Relaxed structures from a DFT study of CH3NC(CH3)NCH2 adsorbed on Ni(111)

They can include metastable forms and reference structures, such as a clean host or a free molecule. Learned potentials proposed many of the starting structures, and made any amorphous part.

A slab (C4H8N2Ni64, net moment 39.2 μB), relaxed in rev-vdW-DF2 with the first 32 atoms held:
78
Lattice="9.8909 0 0 -4.9455 8.5658 0 0 0 25" pbc="T T F"
Ni 0 0 6
Ni 2.473 0 6
Ni 4.946 0 6
Ni 7.418 0 6
Ni -1.236 2.141 6
Ni 1.236 2.141 6
Ni 3.709 2.141 6
Ni 6.182 2.141 6
Ni -2.473 4.283 6
Ni 0 4.283 6
Ni 2.473 4.283 6
Ni 4.946 4.283 6
Ni -3.709 6.424 6
Ni -1.236 6.424 6
Ni 1.236 6.424 6
Ni 3.709 6.424 6
Ni 0 1.428 8.019
Ni 2.473 1.428 8.019
Ni 4.946 1.428 8.019
Ni 7.418 1.428 8.019
Ni -1.236 3.569 8.019
Ni 1.236 3.569 8.019
Ni 3.709 3.569 8.019
Ni 6.182 3.569 8.019
Ni -2.473 5.71 8.019
Ni 0 5.71 8.019
Ni 2.473 5.71 8.019
Ni 4.946 5.71 8.019
Ni -3.709 7.852 8.019
Ni -1.236 7.852 8.019
Ni 1.236 7.852 8.019
Ni 3.709 7.852 8.019
Ni 1.24 0.717 10.025
Ni 3.71 0.705 10.018
Ni 6.188 0.703 10.027
Ni 8.66 0.711 10.03
Ni 4.957 2.849 10.021
Ni 2.482 2.864 10.05
Ni 7.431 2.855 10.027
Ni -1.225 5.003 10.034
Ni 3.706 4.984 10.05
Ni 6.191 5 10.018
Ni -2.464 7.133 10.029
Ni 0 7.126 10.034
Ni 4.945 7.134 10.025
Ni 0.007 2.875 10.055
Ni 1.254 4.987 10.051
Ni 2.459 7.122 10.055
Ni 2.468 0.002 12.019
Ni 4.958 0.01 12.007
Ni -1.227 2.135 12.029
Ni 1.245 2.116 12.021
Ni 3.744 2.105 12.002
Ni 6.205 2.128 12.028
Ni 4.995 4.271 12.002
Ni 7.416 4.268 12.007
Ni 3.736 6.43 12.02
Ni 6.178 6.428 12.019
Ni -4.943 8.564 12.031
Ni 2.483 8.562 12.029
Ni 0.018 4.28 12.088
Ni 1.247 6.411 12.086
Ni -1.291 6.457 12.112
Ni 2.565 4.23 12.171
N 0.476 5.436 13.62
C -0.743 6.141 13.951
N 2.42 4.322 14.095
H 4.204 3.29 14.432
H -1.489 5.518 14.471
H -0.575 7.098 14.472
C 1.357 4.938 14.552
C 3.406 3.764 15.018
H 3.864 4.549 15.643
H 2.96 2.993 15.669
C 1.033 5.141 15.999
H 0.054 4.693 16.228
H 0.95 6.218 16.213
H 1.787 4.706 16.661

A slab (C4H8N2Ni64, net moment 39 μB), relaxed in rev-vdW-DF2 with the first 32 atoms held:
78
Lattice="9.8909 0 0 -4.9455 8.5658 0 0 0 25" pbc="T T F"
Ni 0 0 6
Ni 2.473 0 6
Ni 4.946 0 6
Ni 7.418 0 6
Ni -1.236 2.141 6
Ni 1.236 2.141 6
Ni 3.709 2.141 6
Ni 6.182 2.141 6
Ni -2.473 4.283 6
Ni 0 4.283 6
Ni 2.473 4.283 6
Ni 4.946 4.283 6
Ni -3.709 6.424 6
Ni -1.236 6.424 6
Ni 1.236 6.424 6
Ni 3.709 6.424 6
Ni 0 1.428 8.019
Ni 2.473 1.428 8.019
Ni 4.946 1.428 8.019
Ni 7.418 1.428 8.019
Ni -1.236 3.569 8.019
Ni 1.236 3.569 8.019
Ni 3.709 3.569 8.019
Ni 6.182 3.569 8.019
Ni -2.473 5.71 8.019
Ni 0 5.71 8.019
Ni 2.473 5.71 8.019
Ni 4.946 5.71 8.019
Ni -3.709 7.852 8.019
Ni -1.236 7.852 8.019
Ni 1.236 7.852 8.019
Ni 3.709 7.852 8.019
Ni 1.243 0.712 10.022
Ni 6.194 0.707 10.029
Ni 8.656 0.707 10.032
Ni 2.488 2.846 10.042
Ni 7.402 2.842 10.049
Ni -0.002 2.855 10.017
Ni -1.237 4.997 10.028
Ni 1.236 4.998 10.017
Ni 3.714 4.992 10.022
Ni 6.184 4.988 10.03
Ni -2.464 7.141 10.03
Ni 2.479 7.14 10.032
Ni 4.952 7.134 10.027
Ni 0.004 7.159 10.049
Ni 3.721 0.726 10.062
Ni 4.941 2.839 10.062
Ni -1.212 2.146 12.009
Ni 1.207 2.143 12
Ni -2.467 4.281 12.028
Ni -0.004 4.285 12.023
Ni 2.457 4.307 12.001
Ni 4.956 4.297 12.019
Ni -3.694 6.416 12.032
Ni -1.231 6.421 12.028
Ni 1.245 6.401 12.01
Ni 3.733 6.407 12.024
Ni -2.479 8.55 12.019
Ni -4.918 8.554 12.024
Ni 6.202 2.121 12.086
Ni 2.556 8.517 12.114
Ni 0.03 8.56 12.085
Ni 3.637 2.183 12.168
N 5.734 0.974 13.627
C 6.953 0.267 13.952
N 3.783 2.085 14.084
H 7.707 0.889 14.462
H 1.939 2.996 14.454
H 1.841 7.874 14.469
C 4.852 1.482 14.55
C 2.811 2.64 15.018
H 3.232 3.499 15.57
H 2.467 1.884 15.745
C 5.121 1.328 16.016
H 6.128 0.937 16.195
H 4.393 0.634 16.466
H 5.014 2.293 16.533

A slab (C4H8N2Ni64, net moment 39 μB), relaxed in rev-vdW-DF2 with the first 32 atoms held:
78
Lattice="9.8909 0 0 -4.9455 8.5658 0 0 0 25" pbc="T T F"
Ni 0 0 6
Ni 2.473 0 6
Ni 4.946 0 6
Ni 7.418 0 6
Ni -1.236 2.141 6
Ni 1.236 2.141 6
Ni 3.709 2.141 6
Ni 6.182 2.141 6
Ni -2.473 4.283 6
Ni 0 4.283 6
Ni 2.473 4.283 6
Ni 4.946 4.283 6
Ni -3.709 6.424 6
Ni -1.236 6.424 6
Ni 1.236 6.424 6
Ni 3.709 6.424 6
Ni 0 1.428 8.019
Ni 2.473 1.428 8.019
Ni 4.946 1.428 8.019
Ni 7.418 1.428 8.019
Ni -1.236 3.569 8.019
Ni 1.236 3.569 8.019
Ni 3.709 3.569 8.019
Ni 6.182 3.569 8.019
Ni -2.473 5.71 8.019
Ni 0 5.71 8.019
Ni 2.473 5.71 8.019
Ni 4.946 5.71 8.019
Ni -3.709 7.852 8.019
Ni -1.236 7.852 8.019
Ni 1.236 7.852 8.019
Ni 3.709 7.852 8.019
Ni 3.716 0.696 10.013
Ni 6.191 0.699 10.027
Ni 8.66 0.703 10.026
Ni 2.477 2.849 10.033
Ni 0.005 2.862 10.049
Ni 4.959 2.852 10.017
Ni 7.429 2.853 10.02
Ni -1.235 5.002 10.024
Ni 1.245 4.982 10.042
Ni 3.705 4.985 10.048
Ni 6.183 5.006 10.012
Ni -2.464 7.137 10.032
Ni 4.948 7.143 10.027
Ni 1.241 0.743 10.067
Ni 0.009 7.112 10.05
Ni 2.458 7.114 10.066
Ni 0.017 0.015 12.037
Ni 2.479 0.004 12.019
Ni 3.786 2.088 11.981
Ni 6.206 2.118 12.028
Ni 8.636 2.107 12.009
Ni 4.993 4.273 12.016
Ni 7.377 4.263 11.994
Ni -3.708 6.432 12.021
Ni 3.757 6.423 12.031
Ni 2.491 8.544 12.033
Ni 0.026 8.554 12.005
Ni 2.598 4.237 12.082
Ni -0.087 4.272 12.052
Ni -1.288 6.45 12.117
Ni 1.313 6.372 12.131
Ni 1.273 2.179 12.174
N 1.767 3.442 13.639
N 0.459 5.43 13.642
C 0.567 4.096 13.99
C -0.701 6.204 13.967
H 3.459 2.43 14.375
H -0.42 7.181 14.38
H -1.475 5.702 14.562
C 2.532 2.874 14.767
H -1.363 3.731 14.9
H -0.2 2.409 15.065
C -0.303 3.502 15.068
H 1.971 2.09 15.299
H 2.8 3.679 15.474
H -0.016 3.888 16.062

A slab (C4H8N2Ni64, net moment 39 μB), relaxed in rev-vdW-DF2 with the first 32 atoms held:
78
Lattice="9.8909 0 0 -4.9455 8.5658 0 0 0 25" pbc="T T F"
Ni 0 0 6
Ni 2.473 0 6
Ni 4.946 0 6
Ni 7.418 0 6
Ni -1.236 2.141 6
Ni 1.236 2.141 6
Ni 3.709 2.141 6
Ni 6.182 2.141 6
Ni -2.473 4.283 6
Ni 0 4.283 6
Ni 2.473 4.283 6
Ni 4.946 4.283 6
Ni -3.709 6.424 6
Ni -1.236 6.424 6
Ni 1.236 6.424 6
Ni 3.709 6.424 6
Ni 0 1.428 8.019
Ni 2.473 1.428 8.019
Ni 4.946 1.428 8.019
Ni 7.418 1.428 8.019
Ni -1.236 3.569 8.019
Ni 1.236 3.569 8.019
Ni 3.709 3.569 8.019
Ni 6.182 3.569 8.019
Ni -2.473 5.71 8.019
Ni 0 5.71 8.019
Ni 2.473 5.71 8.019
Ni 4.946 5.71 8.019
Ni -3.709 7.852 8.019
Ni -1.236 7.852 8.019
Ni 1.236 7.852 8.019
Ni 3.709 7.852 8.019
Ni 1.236 0.714 10.028
Ni 3.709 0.715 10.017
Ni 6.187 0.708 10.022
Ni 8.657 0.705 10.03
Ni 0.009 2.858 10.03
Ni 2.476 2.876 10.049
Ni 4.952 2.857 10.032
Ni 7.425 2.851 10.027
Ni -1.229 4.995 10.022
Ni 3.722 4.989 10.029
Ni 6.184 4.99 10.032
Ni -2.474 7.138 10.017
Ni 0.015 7.129 10.042
Ni 4.93 7.125 10.049
Ni 1.248 5.009 10.062
Ni 2.468 7.122 10.062
Ni 2.468 0.002 12.023
Ni 4.93 0.024 12.001
Ni 7.429 0.014 12.019
Ni -1.221 2.133 12.032
Ni 1.241 2.138 12.028
Ni 3.718 2.118 12.009
Ni 6.206 2.123 12.024
Ni -2.445 4.271 12.024
Ni -0.007 4.267 12.019
Ni -3.685 6.428 12.009
Ni -1.265 6.426 12.001
Ni -4.94 8.563 12.028
Ni 5.029 4.234 12.114
Ni 2.502 4.277 12.086
Ni 3.73 6.402 12.085
Ni 1.165 6.466 12.167
N 3.261 5.255 13.628
C 4.481 4.55 13.952
N 1.318 6.379 14.084
H 4.317 3.589 14.466
H 5.233 5.172 14.465
C 2.383 5.77 14.55
H -0.483 7.373 14.452
C 0.354 6.947 15.019
H 0.806 7.756 15.621
H -0.048 6.179 15.703
C 2.654 5.627 16.017
H 3.609 5.124 16.197
H 1.852 5.046 16.498
H 2.675 6.615 16.501

A slab (C4H8N2Ni64, net moment 39.2 μB), relaxed in rev-vdW-DF2 with the first 32 atoms held:
78
Lattice="9.8909 0 0 -4.9455 8.5658 0 0 0 25" pbc="T T F"
Ni 0 0 6
Ni 2.473 0 6
Ni 4.946 0 6
Ni 7.418 0 6
Ni -1.236 2.141 6
Ni 1.236 2.141 6
Ni 3.709 2.141 6
Ni 6.182 2.141 6
Ni -2.473 4.283 6
Ni 0 4.283 6
Ni 2.473 4.283 6
Ni 4.946 4.283 6
Ni -3.709 6.424 6
Ni -1.236 6.424 6
Ni 1.236 6.424 6
Ni 3.709 6.424 6
Ni 0 1.428 8.019
Ni 2.473 1.428 8.019
Ni 4.946 1.428 8.019
Ni 7.418 1.428 8.019
Ni -1.236 3.569 8.019
Ni 1.236 3.569 8.019
Ni 3.709 3.569 8.019
Ni 6.182 3.569 8.019
Ni -2.473 5.71 8.019
Ni 0 5.71 8.019
Ni 2.473 5.71 8.019
Ni 4.946 5.71 8.019
Ni -3.709 7.852 8.019
Ni -1.236 7.852 8.019
Ni 1.236 7.852 8.019
Ni 3.709 7.852 8.019
Ni 1.245 0.713 10.022
Ni 3.713 0.715 10.027
Ni 6.177 0.717 10.02
Ni 8.656 0.711 10.011
Ni 0.011 2.867 10.044
Ni 2.485 2.853 10.025
Ni 7.423 2.854 10.025
Ni -1.231 4.991 10.025
Ni 1.247 4.997 10.024
Ni 3.734 4.991 10.037
Ni -0.02 7.13 10.039
Ni 2.471 7.138 10.005
Ni 4.968 7.136 10.031
Ni 4.955 2.886 10.077
Ni 6.191 5.002 10.056
Ni -2.477 7.12 10.081
Ni -0.002 0.034 12.01
Ni 2.484 0.03 12.019
Ni 4.947 0.002 12.022
Ni 7.418 0.005 12.016
Ni 1.265 2.136 12.03
Ni 3.724 2.142 12.04
Ni 6.187 2.098 12.027
Ni 8.68 2.095 12.009
Ni 7.455 4.157 12.013
Ni 2.5 4.271 12.001
Ni 1.27 6.446 12.004
Ni 3.664 6.464 11.964
Ni 0.072 4.271 12.059
Ni -1.18 6.402 12.112
Ni 4.982 4.279 12.19
Ni 6.117 6.493 12.162
N -2.158 5.14 13.602
C -0.795 5.403 13.815
N 5.43 5.412 13.777
H -0.213 4.456 13.968
C -3.21 5.857 14.127
H 3.417 5.292 14.348
H -0.5 6.157 14.556
C 4.339 5.769 14.704
H 4.162 6.856 14.764
H -2.054 7.388 15.093
C -2.985 6.828 15.249
H -3.8 7.559 15.309
H 4.571 5.38 15.71
H -2.917 6.297 16.215
